Relaxed crystal structures

BaCu2Ge2 (I4/mmm), relaxed in r2SCAN:
{"group": "I4/mmm", "cell": {"a": 4.379, "c": 10.473}, "sites": [["Ba", "2a", 0, 0, 0], ["Cu", "4d", 0, 0.5, 0.25], ["Ge", "4e", 0, 0, 0.3657]]}

SrCu2Sn2 (P4/nmm), relaxed in r2SCAN:
{"group": "P4/nmm", "origin": 2, "cell": {"a": 4.527, "c": 10.777}, "sites": [["Sr", "2c", 0.25, 0.25, 0.2403], ["Cu", "2a", 0.75, 0.25, 0], ["Cu", "2c", 0.25, 0.25, 0.6349], ["Sn", "2b", 0.75, 0.25, 0.5], ["Sn", "2c", 0.25, 0.25, 0.877]]}

BaCu2Ge2 (P4/nmm), relaxed in r2SCAN:
{"group": "P4/nmm", "origin": 2, "cell": {"a": 4.383, "c": 10.431}, "sites": [["Ba", "2c", 0.25, 0.25, 0.248], ["Cu", "2a", 0.75, 0.25, 0], ["Cu", "2c", 0.25, 0.25, 0.6217], ["Ge", "2b", 0.75, 0.25, 0.5], ["Ge", "2c", 0.25, 0.25, 0.8824]]}

BaCu2Ge2 (C2/m), relaxed in r2SCAN:
{"group": "C2/m", "cell": {"a": 12.065, "b": 4.18, "c": 4.544, "beta": 108.89}, "sites": [["Ba", "2a", 0, 0, 0], ["Cu", "4i", 0.2554, 0, 0.8544], ["Ge", "4i", 0.3278, 0, 0.4181]]}

BaCu2Si2 (P4/nmm), relaxed in r2SCAN:
{"group": "P4/nmm", "origin": 2, "cell": {"a": 4.21, "c": 10.952}, "sites": [["Ba", "2c", 0.25, 0.25, 0.2489], ["Cu", "2a", 0.75, 0.25, 0], ["Cu", "2c", 0.25, 0.25, 0.6058], ["Si", "2b", 0.75, 0.25, 0.5], ["Si", "2c", 0.25, 0.25, 0.8947]]}
